Relaxed surfaces of La3Mo2N6 (I4/mmm)

Miller indices refer to the conventional cell with roughly a = 4.0 Å, c = 20.0 Å. A slab's termination, or an adsorbate's site, needn't be the most stable one. Unless it was free, the lattice is the bulk crystal's, which may come from another functional.

A (001) slab (La3Mo2N6), relaxed in RPBE:
11
Lattice="4.0345 0 0 0 4.0345 0 0 0 23.5535" pbc="T T F"
N 0 0 7.812
La 2.017 2.017 8.213
Mo 0 0 9.686
N 2.017 0 9.992
N 0 2.017 9.992
La 2.017 2.017 11.777
N 2.017 0 13.561
N 0 2.017 13.561
Mo 0 0 13.868
La 2.017 2.017 15.34
N 0 0 15.741

A (001) slab with C added as an adsorbate (CLa6Mo4N12), relaxed in RPBE with the first 12 atoms held:
23
Lattice="4.0345 4.0345 0 -4.0345 4.0345 0 0 0 23.5535" pbc="T T F"
N 0 0 6.562
N 0 4.034 6.562
La -2.017 2.017 6.963
La 2.017 2.017 6.963
Mo 0 0 8.436
Mo 0 4.034 8.436
N 0 2.017 8.742
N -2.017 4.034 8.742
N 2.017 4.034 8.742
N 0 6.052 8.742
La -2.017 2.017 10.527
La 2.017 2.017 10.527
N 2.017 4.034 12.023
N 0 2.017 12.191
N -2.017 4.034 12.208
N 0 6.052 12.191
Mo 0.038 4.034 12.53
Mo 3.997 4.034 12.53
La -2.017 2.115 14.225
La -2.017 5.954 14.225
N -3.991 4.034 14.367
N -0.044 4.034 14.367
C -2.017 4.034 15.589

A (001) slab with C added as an adsorbate (CLa6Mo4N12), relaxed in RPBE with the first 12 atoms held:
23
Lattice="4.0345 4.0345 0 -4.0345 4.0345 0 0 0 23.5535" pbc="T T F"
N 0 0 6.562
N 0 4.034 6.562
La -2.017 2.017 6.963
La 2.017 2.017 6.963
Mo 0 0 8.436
Mo 0 4.034 8.436
N 0 2.017 8.742
N -2.017 4.034 8.742
N 2.017 4.034 8.742
N 0 6.052 8.742
La -2.017 2.017 10.527
La 2.017 2.017 10.527
Mo -0.009 4.029 12.246
N 1.99 4.03 12.218
N -0.007 2.02 12.391
N -2.038 4.034 12.417
N -0.016 6.047 12.356
Mo 4.005 4.032 12.57
La 2.072 2.077 14.07
La 2.029 5.948 14.158
N 3.605 3.996 14.458
C 0.1 4.32 15.579
N -0.819 3.649 15.922

A (001) slab with La3Mo2N4 beyond the crystal's formula (La6Mo4N10), relaxed in r2SCAN:
20
Lattice="4.0007 0 0 0 4.0007 0 0 0 32.8562" pbc="T T F"
La 0 0 8.007
N 2 0 9.55
N 0 2 9.55
Mo 2 2 9.545
La 0 0 11.46
N 2 0 13.168
N 0 2 13.168
Mo 2 2 13.44
La 0 0 15.03
N 2 2 15.342
N 0 0 17.514
La 2 2 17.826
Mo 0 0 19.416
N 2 0 19.688
N 0 2 19.688
La 2 2 21.396
Mo 0 0 23.311
N 2 0 23.306
N 0 2 23.306
La 2 2 24.849

A (001) slab with La3Mo2N4 beyond the crystal's formula (La12Mo8N22), relaxed in r2SCAN:
42
Lattice="4.0007 0 0 0 8.0014 0 0 0 33.476" pbc="T T F"
N 0 0.005 7.833
La 2 1.88 8.243
La 2 6.126 8.245
Mo 0 0.002 9.768
Mo 0 4.004 9.841
N 2 4.003 9.795
N 0 2.017 9.86
N 0 5.989 9.859
N 2 0.002 10.058
La 2 2.037 11.758
La 2 5.97 11.765
N 2 0.007 13.442
N 0 2.003 13.432
N 0 6 13.424
N 2 4 13.573
Mo 0 4.006 13.68
Mo 0 8 13.757
La 2 2.072 15.339
La 2 5.94 15.372
N 0 7.993 15.63
N 0 3.994 15.673
N 2 2.009 17.845
N 2 6.007 17.802
La 0 4.062 18.104
La 0 7.93 18.137
Mo 2 2.002 19.719
Mo 2 5.996 19.796
N 0 6.002 19.903
N 0 1.994 20.034
N 2 7.999 20.044
N 2 4.001 20.052
La 0 4.032 21.711
La 0 7.964 21.718
N 0 1.999 23.418
N 2 4.013 23.617
Mo 2 5.998 23.635
N 2 7.984 23.616
Mo 2 1.998 23.708
N 0 5.999 23.681
La 0 0.121 25.233
La 0 3.876 25.231
N 2 1.996 25.643

A (001) slab with LaMo2N6 beyond the crystal's formula (La10Mo8N24), relaxed in r2SCAN:
42
Lattice="4.0007 0 0 0 8.0014 0 0 0 33.476" pbc="T T F"
N 0 4.349 7.873
N 0 7.651 7.873
La 2 5.999 8.089
Mo 0 0.027 9.574
Mo 0 3.971 9.574
N 0 1.999 10.049
N 2 4.068 10.03
N 2 7.932 10.031
N 0 6 10.13
La 2 1.999 11.482
La 2 5.999 11.662
N 2 0.005 13.482
N 0 2 13.474
N 2 3.994 13.477
N 0 6.001 13.5
Mo 0 0.011 13.79
Mo 0 3.986 13.783
La 2 2 15.285
La 2 5.998 15.31
N 0 0.001 15.664
N 0 4.001 15.662
N 2 2 17.811
N 2 6.001 17.814
La 0 0.001 18.191
La 0 4.004 18.166
Mo 2 1.99 19.686
Mo 2 6.015 19.693
N 2 0.001 20.002
N 0 1.996 19.994
N 2 4.001 19.976
N 0 6.008 19.999
La 0 4.002 21.814
La 0 0.001 21.994
N 2 4.002 23.346
N 2 0.001 23.427
N 0 2.07 23.445
N 0 5.934 23.446
Mo 2 1.974 23.902
Mo 2 6.031 23.902
La 0 4.003 25.387
N 2 2.351 25.603
N 2 5.653 25.603
